Relaxed structures: Pm-3n Mo3Si(110) on R32 Ni3Se2(01-12)

3 cells of Mo3Si(110) on 4 of Ni3Se2(01-12), with [1-11] along [01-1-1]; the film is strained by −0.4% and −0.9% in the plane and +0.6% along its normal. The learned potential PET-MAD placed the film on the substrate, for up to three pairs of terminations. DFT then relaxed up to 6 Å on each side of the interface, with the rest of the substrate held and the rest of the film rigid, and the same atoms of each slab alone.

The interface (72 Mo, 48 Ni, 32 Se and 24 Si atoms), relaxed in r2SCAN+rVV10:
176
Lattice="8.3799 0 0 0 11.9191 0 0 0 38.4" pbc="T T F"
Se 0.767 2.922 6.656
Se 4.957 2.922 6.656
Se 0.767 8.882 6.656
Se 4.957 8.882 6.656
Ni 2.856 3.388 7.481
Ni 7.046 3.388 7.481
Ni 2.856 9.347 7.481
Ni 7.046 9.347 7.481
Ni 4.185 1.53 8.329
Ni 8.375 1.53 8.329
Ni 4.185 7.489 8.329
Ni 8.375 7.489 8.329
Ni 0.852 3.779 8.883
Ni 5.042 3.779 8.883
Ni 0.852 9.738 8.883
Ni 5.042 9.738 8.883
Se 1.01 5.951 9.572
Se 5.2 5.951 9.572
Se 1.01 11.91 9.572
Se 5.2 11.91 9.572
Se 2.946 2.995 9.725
Se 7.136 2.995 9.725
Se 2.946 8.954 9.725
Se 7.136 8.954 9.725
Ni 3.065 0.75 10.391
Ni 7.255 0.75 10.391
Ni 3.065 6.71 10.391
Ni 7.255 6.71 10.391
Ni 4.094 4.492 11.111
Ni 8.284 4.492 11.111
Ni 4.094 10.452 11.111
Ni 8.284 10.452 11.111
Ni 0.961 0.736 11.838
Ni 5.151 0.736 11.838
Ni 0.961 6.695 11.838
Ni 5.151 6.695 11.838
Se 1.01 2.98 12.541
Se 5.2 2.98 12.541
Se 1.01 8.939 12.541
Se 5.2 8.939 12.541
Se 3.035 0 12.643
Se 7.225 0 12.643
Se 3.035 5.96 12.643
Se 7.225 5.96 12.643
Ni 7.322 3.734 13.345
Ni 3.099 9.67 13.303
Ni 7.296 9.66 13.332
Ni 3.093 3.724 13.351
Ni 8.374 1.537 14.027
Ni 4.123 7.445 14.021
Ni 4.164 1.508 14.053
Ni 8.332 7.383 14.152
Ni 5.248 3.725 14.731
Ni 1.062 9.671 14.782
Ni 1.03 3.754 14.889
Ni 5.038 9.648 14.869
Se 1.185 0.047 15.341
Se 5.291 11.891 15.378
Se 7.042 8.778 15.457
Se 3.143 2.955 15.591
Se 7.308 2.957 15.592
Se 5.025 5.949 15.583
Se 3.018 8.675 15.571
Se 0.883 5.974 15.956
Ni 7.473 0.663 16.174
Ni 3.257 0.666 16.364
Ni 6.856 6.613 16.694
Ni 0.422 8.236 16.674
Ni 4.44 4.28 16.976
Ni 0.413 10.642 17.002
Ni 8.264 4.346 17.306
Ni 5.443 0.335 17.62
Ni 2.36 7.238 17.565
Ni 4.225 9.048 17.552
Ni 4.58 6.557 17.949
Se 2.701 10.751 18.086
Se 1.312 2.677 18.249
Se 6.891 10.601 18.244
Se 5.494 2.645 18.263
Ni 0.141 6.558 18.377
Mo 6.428 5.098 18.947
Mo 6.305 8.115 18.907
Mo 0.469 0.317 19.031
Mo 3.514 1.072 19.025
Mo 0.885 8.969 19.005
Mo 3.279 4.307 19.067
Mo 3.527 8.51 19.906
Mo 4.828 10.567 19.946
Mo 7.631 2.668 20.003
Mo 0.674 4.644 20.027
Mo 2.122 6.574 20.049
Mo 6.274 0.649 20.06
Mo 4.816 3.196 20.716
Mo 4.925 6.12 20.654
Mo 7.657 7.134 20.708
Mo 7.718 10.034 20.702
Mo 2.039 11.112 20.674
Mo 2.076 2.136 20.77
Si 0.017 0.641 21.644
Si 4.145 0.673 21.616
Si 6.926 4.658 21.624
Si 1.396 8.612 21.622
Si 5.599 8.595 21.576
Si 2.794 4.614 21.672
Mo 6.244 2.172 22.507
Mo 0.675 3.132 22.515
Mo 0.661 6.136 22.507
Mo 3.507 7.099 22.482
Mo 3.472 10.1 22.471
Mo 6.287 11.068 22.475
Mo 0.684 10.589 23.341
Mo 2.089 0.647 23.361
Mo 3.477 2.639 23.364
Mo 4.868 4.641 23.358
Mo 6.274 6.624 23.353
Mo 7.67 8.605 23.351
Mo 4.88 0.151 24.204
Mo 7.66 1.162 24.213
Mo 7.664 4.134 24.223
Mo 2.069 5.137 24.224
Mo 2.096 8.104 24.206
Mo 4.868 9.106 24.199
Si 1.383 2.645 25.079
Si 5.572 2.645 25.079
Si 4.176 6.618 25.079
Si 8.366 6.619 25.079
Si 2.779 10.591 25.079
Si 6.969 10.591 25.079
Mo 0.683 0.162 25.947
Mo 3.477 1.157 25.948
Mo 3.476 4.136 25.947
Mo 6.27 5.13 25.948
Mo 6.27 8.109 25.947
Mo 0.683 9.103 25.948
Mo 6.272 0.659 26.817
Mo 7.668 2.646 26.818
Mo 0.685 4.632 26.817
Mo 2.082 6.619 26.818
Mo 3.478 8.605 26.817
Mo 4.875 10.592 26.818
Mo 2.082 2.151 27.69
Mo 4.874 3.145 27.687
Mo 4.875 6.124 27.69
Mo 7.667 7.118 27.687
Mo 7.668 10.097 27.69
Mo 2.08 11.091 27.687
Si 4.172 0.668 28.551
Si 8.373 0.658 28.552
Si 2.787 4.631 28.552
Si 6.965 4.641 28.551
Si 1.378 8.614 28.551
Si 5.58 8.604 28.552
Mo 6.339 2.105 29.387
Mo 0.617 3.193 29.39
Mo 0.752 6.078 29.387
Mo 3.41 7.166 29.39
Mo 3.546 10.051 29.387
Mo 6.203 11.139 29.39
Mo 2.08 0.663 30.238
Mo 3.477 2.648 30.234
Mo 4.873 4.636 30.238
Mo 6.27 6.621 30.234
Mo 7.666 8.609 30.238
Mo 0.683 10.594 30.234
Mo 4.791 0.23 31.195
Mo 7.757 1.099 31.194
Mo 7.584 4.203 31.195
Mo 2.171 5.072 31.194
Mo 1.998 8.176 31.195
Mo 4.964 9.045 31.194
Si 5.63 2.609 31.777
Si 1.33 2.693 31.779
Si 0.043 6.582 31.777
Si 4.123 6.666 31.779
Si 2.836 10.555 31.777
Si 6.917 10.639 31.779

The strained slab of Pm-3n Mo3Si(110) alone (72 Mo and 24 Si atoms), relaxed in r2SCAN+rVV10:
96
Lattice="8.3799 0 0 0 11.9191 0 0 0 25.92" pbc="T T F"
Mo 0.549 0.366 6.646
Mo 3.639 1.017 6.647
Mo 3.354 4.302 6.645
Mo 6.427 4.972 6.646
Mo 6.15 8.312 6.646
Mo 0.869 8.956 6.647
Mo 6.291 0.676 7.529
Mo 0.703 4.653 7.528
Mo 3.494 8.624 7.528
Mo 7.687 2.665 7.557
Mo 2.097 6.634 7.554
Mo 4.892 10.613 7.553
Mo 2.136 2.141 8.113
Mo 4.856 3.186 8.115
Mo 4.93 6.109 8.109
Mo 7.646 7.162 8.105
Mo 7.728 10.082 8.103
Mo 2.06 11.139 8.104
Si 0.018 0.668 9.16
Si 4.183 0.684 9.158
Si 2.81 4.644 9.157
Si 6.975 4.658 9.158
Si 1.389 8.631 9.159
Si 5.602 8.616 9.156
Mo 6.251 2.192 9.966
Mo 0.743 3.136 9.966
Mo 0.66 6.167 9.963
Mo 3.536 7.107 9.962
Mo 3.454 10.141 9.961
Mo 6.331 11.078 9.961
Mo 2.1 0.678 10.833
Mo 3.497 2.664 10.835
Mo 4.893 4.651 10.831
Mo 6.289 6.638 10.834
Mo 7.687 8.623 10.832
Mo 0.703 10.61 10.835
Mo 4.915 0.164 11.706
Mo 7.665 1.191 11.707
Mo 7.707 4.137 11.707
Mo 2.078 5.165 11.705
Mo 2.121 8.109 11.706
Mo 4.871 9.137 11.705
Si 1.402 2.663 12.566
Si 5.592 2.664 12.566
Si 0.005 6.637 12.566
Si 4.195 6.636 12.566
Si 2.798 10.61 12.566
Si 6.988 10.61 12.566
Mo 0.702 0.181 13.433
Mo 3.496 1.175 13.434
Mo 3.496 4.154 13.433
Mo 6.289 5.148 13.434
Mo 6.289 8.127 13.433
Mo 0.703 9.121 13.434
Mo 6.291 0.677 14.303
Mo 7.687 2.664 14.304
Mo 0.704 4.65 14.303
Mo 2.101 6.637 14.304
Mo 3.498 8.623 14.303
Mo 4.894 10.61 14.304
Mo 2.101 2.169 15.176
Mo 4.893 3.163 15.173
Mo 4.894 6.142 15.176
Mo 7.686 7.136 15.173
Mo 7.688 10.115 15.176
Mo 2.1 11.109 15.173
Si 0.013 0.676 16.038
Si 4.191 0.686 16.038
Si 2.806 4.649 16.038
Si 6.984 4.659 16.038
Si 1.397 8.632 16.038
Si 5.599 8.622 16.038
Mo 6.358 2.123 16.873
Mo 0.636 3.212 16.876
Mo 0.771 6.096 16.873
Mo 3.429 7.185 16.876
Mo 3.565 10.069 16.873
Mo 6.222 11.158 16.876
Mo 2.099 0.681 17.724
Mo 3.496 2.666 17.721
Mo 4.892 4.654 17.724
Mo 6.289 6.639 17.721
Mo 7.686 8.627 17.724
Mo 0.703 10.612 17.721
Mo 4.81 0.248 18.681
Mo 7.776 1.117 18.68
Mo 7.604 4.221 18.681
Mo 2.19 5.09 18.68
Mo 2.017 8.194 18.681
Mo 4.983 9.063 18.68
Si 5.649 2.627 19.263
Si 1.349 2.711 19.265
Si 0.062 6.6 19.263
Si 4.142 6.684 19.265
Si 2.855 10.573 19.263
Si 6.936 10.657 19.265

The interface (72 Mo, 48 Ni, 32 Se and 24 Si atoms), relaxed in r2SCAN+rVV10:
176
Lattice="8.3799 0 0 0 11.9191 0 0 0 38.4" pbc="T T F"
Se 0.767 2.922 6.549
Se 4.957 2.922 6.549
Se 0.767 8.882 6.549
Se 4.957 8.882 6.549
Ni 2.856 3.388 7.373
Ni 7.046 3.388 7.373
Ni 2.856 9.347 7.373
Ni 7.046 9.347 7.373
Ni 4.185 1.53 8.222
Ni 8.375 1.53 8.222
Ni 4.185 7.489 8.222
Ni 8.375 7.489 8.222
Ni 0.852 3.779 8.775
Ni 5.042 3.779 8.775
Ni 0.852 9.738 8.775
Ni 5.042 9.738 8.775
Se 1.01 5.951 9.465
Se 5.2 5.951 9.465
Se 1.01 11.91 9.465
Se 5.2 11.91 9.465
Se 2.946 2.995 9.618
Se 7.136 2.995 9.618
Se 2.946 8.954 9.618
Se 7.136 8.954 9.618
Ni 3.065 0.75 10.284
Ni 7.255 0.75 10.284
Ni 3.065 6.71 10.284
Ni 7.255 6.71 10.284
Ni 4.094 4.492 11.004
Ni 8.284 4.492 11.004
Ni 4.094 10.452 11.004
Ni 8.284 10.452 11.004
Ni 0.961 0.736 11.731
Ni 5.151 0.736 11.731
Ni 0.961 6.695 11.731
Ni 5.151 6.695 11.731
Se 1.01 2.98 12.434
Se 5.2 2.98 12.434
Se 1.01 8.939 12.434
Se 5.2 8.939 12.434
Se 3.035 0 12.536
Se 7.225 0 12.536
Se 3.035 5.96 12.536
Se 7.225 5.96 12.536
Ni 7.287 3.739 13.201
Ni 3.069 9.651 13.203
Ni 7.286 9.659 13.199
Ni 3.108 3.706 13.261
Ni 8.343 1.534 13.878
Ni 4.127 1.494 13.98
Ni 4.166 7.384 13.975
Ni 8.363 7.394 13.986
Ni 1.044 3.697 14.745
Ni 5.171 3.701 14.732
Ni 5.092 9.578 14.677
Ni 0.918 9.619 14.793
Se 1.179 0.021 15.093
Se 7.181 8.784 15.339
Se 5.09 11.779 15.325
Se 7.238 2.913 15.389
Se 2.952 8.735 15.384
Se 3.145 2.901 15.584
Se 1.006 5.91 15.584
Se 5.187 5.913 15.624
Ni 7.298 0.598 15.887
Ni 3.118 0.714 16.632
Ni 0.916 1.978 16.684
Ni 3.236 6.699 16.66
Ni 5.412 8.132 16.814
Ni 7.158 6.38 16.903
Ni 3.949 10.213 16.906
Ni 0.027 4.285 16.979
Ni 1.35 10.898 17.115
Ni 4.506 4.276 17.257
Ni 1.816 8.604 17.48
Ni 6.697 2.389 17.595
Se 7.511 11.158 17.691
Se 4.997 0.816 18.26
Se 8.041 8.206 18.309
Si 6.563 4.544 18.356
Se 2.458 4.613 18.36
Si 3.797 8.406 18.402
Si 1.188 0.724 18.464
Mo 3.146 2.213 19.11
Mo 0.378 5.964 19.07
Mo 5.678 6.855 19.059
Mo 5.674 10.19 19.056
Mo 2.926 10.808 19.137
Mo 0.201 2.967 19.162
Mo 7.299 0.586 20.035
Mo 0.309 10.514 20.034
Mo 5.89 2.584 20.117
Mo 4.509 4.554 20.105
Mo 3.071 6.53 20.132
Mo 1.695 8.489 20.133
Mo 4.417 0.054 20.829
Mo 7.31 5.057 20.833
Mo 7.195 7.982 20.769
Mo 1.734 1.106 20.878
Mo 1.64 4.014 20.901
Mo 4.479 9.009 20.867
Si 0.942 6.522 21.747
Si 5.204 6.54 21.745
Si 6.559 10.493 21.681
Si 3.771 2.564 21.76
Si 7.976 2.559 21.753
Si 2.379 10.509 21.754
Mo 0.275 0.066 22.596
Mo 5.863 1.05 22.596
Mo 5.876 4.061 22.629
Mo 3.065 5.038 22.635
Mo 3.076 8.017 22.628
Mo 0.25 9.005 22.598
Mo 3.071 0.568 23.467
Mo 1.67 2.552 23.482
Mo 0.272 4.535 23.476
Mo 7.262 6.535 23.468
Mo 5.865 8.521 23.463
Mo 4.471 10.5 23.46
Mo 7.253 2.056 24.331
Mo 4.462 3.051 24.328
Mo 4.46 6.029 24.331
Mo 1.669 7.024 24.328
Mo 1.667 10.002 24.331
Mo 7.256 10.997 24.328
Si 0.969 0.567 25.197
Si 5.159 0.566 25.197
Si 2.365 4.539 25.197
Si 6.555 4.54 25.197
Si 3.762 8.513 25.197
Si 7.952 8.512 25.197
Mo 3.065 2.057 26.064
Mo 0.271 3.051 26.065
Mo 0.271 6.03 26.064
Mo 5.858 7.024 26.065
Mo 5.858 10.003 26.064
Mo 3.064 10.997 26.065
Mo 7.268 0.572 26.924
Mo 5.867 2.562 26.923
Mo 4.475 4.545 26.924
Mo 3.074 6.535 26.923
Mo 1.682 8.518 26.924
Mo 0.281 10.508 26.923
Mo 4.465 0.075 27.776
Mo 1.655 1.056 27.812
Mo 1.672 4.048 27.776
Mo 7.241 5.029 27.812
Mo 7.259 8.021 27.776
Mo 4.448 9.002 27.812
Si 3.783 2.57 28.631
Si 7.969 2.569 28.634
Si 0.989 6.543 28.631
Si 5.176 6.543 28.634
Si 2.383 10.515 28.634
Si 6.576 10.516 28.631
Mo 5.925 1.112 29.493
Mo 3.131 5.085 29.493
Mo 0.338 9.058 29.493
Mo 0.248 0.056 29.638
Mo 5.834 4.029 29.638
Mo 3.041 8.002 29.638
Mo 3.111 0.577 30.287
Mo 1.693 2.598 30.292
Mo 0.317 4.55 30.287
Mo 7.28 6.571 30.292
Mo 5.904 8.523 30.287
Mo 4.486 10.544 30.292
Mo 7.32 2.096 31.157
Mo 4.303 2.934 31.23
Mo 4.527 6.069 31.157
Mo 1.509 6.907 31.23
Mo 1.733 10.042 31.157
Mo 7.096 10.88 31.23
Si 5.225 0.616 31.929
Si 2.432 4.589 31.929
Si 8.019 8.562 31.929

The strained slab of Pm-3n Mo3Si(110) alone (72 Mo and 24 Si atoms), relaxed in r2SCAN+rVV10:
96
Lattice="8.3799 0 0 0 11.9191 0 0 0 26.88" pbc="T T F"
Si 1.002 0.604 6.717
Si 6.588 4.577 6.717
Si 3.795 8.55 6.717
Mo 0.058 2.913 7.397
Mo 5.644 6.886 7.397
Mo 2.851 10.859 7.397
Mo 3.091 2.109 7.47
Mo 0.297 6.084 7.47
Mo 5.884 10.056 7.47
Mo 7.276 0.57 8.363
Mo 5.856 2.587 8.358
Mo 4.483 4.543 8.363
Mo 3.062 6.56 8.358
Mo 1.69 8.516 8.363
Mo 0.269 10.533 8.358
Mo 4.42 0.059 8.948
Mo 1.626 4.032 8.948
Mo 7.213 8.005 8.948
Mo 1.725 1.123 9.136
Mo 7.312 5.096 9.136
Mo 4.519 9.069 9.136
Si 3.751 2.564 9.999
Si 7.956 2.573 9.997
Si 0.958 6.538 9.999
Si 5.163 6.546 9.997
Si 2.369 10.519 9.997
Si 6.545 10.511 9.999
Mo 5.813 1.048 10.832
Mo 3.02 5.021 10.832
Mo 0.227 8.994 10.832
Mo 0.261 0.081 10.873
Mo 5.848 4.054 10.873
Mo 3.054 8.027 10.873
Mo 3.052 0.563 11.712
Mo 1.644 2.562 11.715
Mo 0.258 4.536 11.712
Mo 7.23 6.535 11.715
Mo 5.845 8.509 11.712
Mo 4.437 10.508 11.715
Mo 7.222 2.051 12.574
Mo 4.431 3.046 12.572
Mo 4.428 6.024 12.574
Mo 1.637 7.019 12.572
Mo 1.635 9.998 12.574
Mo 7.224 10.992 12.572
Si 0.937 0.562 13.44
Si 5.127 0.562 13.44
Si 2.334 4.535 13.44
Si 6.524 4.535 13.44
Si 3.731 8.508 13.44
Si 7.92 8.508 13.44
Mo 3.033 2.052 14.307
Mo 0.24 3.046 14.309
Mo 0.24 6.025 14.307
Mo 5.826 7.019 14.309
Mo 5.827 9.998 14.307
Mo 3.033 10.992 14.309
Mo 7.237 0.567 15.168
Mo 5.836 2.558 15.167
Mo 4.444 4.54 15.168
Mo 3.042 6.531 15.167
Mo 1.65 8.513 15.168
Mo 0.249 10.504 15.167
Mo 4.434 0.07 16.019
Mo 1.641 4.043 16.019
Mo 7.227 8.016 16.019
Mo 1.623 1.051 16.055
Mo 7.21 5.024 16.055
Mo 4.416 8.997 16.055
Si 3.751 2.565 16.875
Si 7.938 2.565 16.878
Si 0.958 6.538 16.875
Si 5.144 6.538 16.878
Si 2.351 10.511 16.878
Si 6.544 10.511 16.875
Mo 5.893 1.107 17.737
Mo 3.1 5.08 17.737
Mo 0.307 9.053 17.737
Mo 0.216 0.051 17.882
Mo 5.803 4.024 17.882
Mo 3.009 7.997 17.882
Mo 3.079 0.573 18.531
Mo 1.661 2.593 18.535
Mo 0.286 4.546 18.531
Mo 7.248 6.566 18.535
Mo 5.872 8.519 18.531
Mo 4.455 10.539 18.535
Mo 7.289 2.091 19.401
Mo 4.495 6.064 19.401
Mo 1.702 10.037 19.401
Mo 4.271 2.929 19.474
Mo 1.478 6.902 19.474
Mo 7.064 10.875 19.474
Si 5.194 0.611 20.173
Si 2.401 4.584 20.173
Si 7.987 8.557 20.173
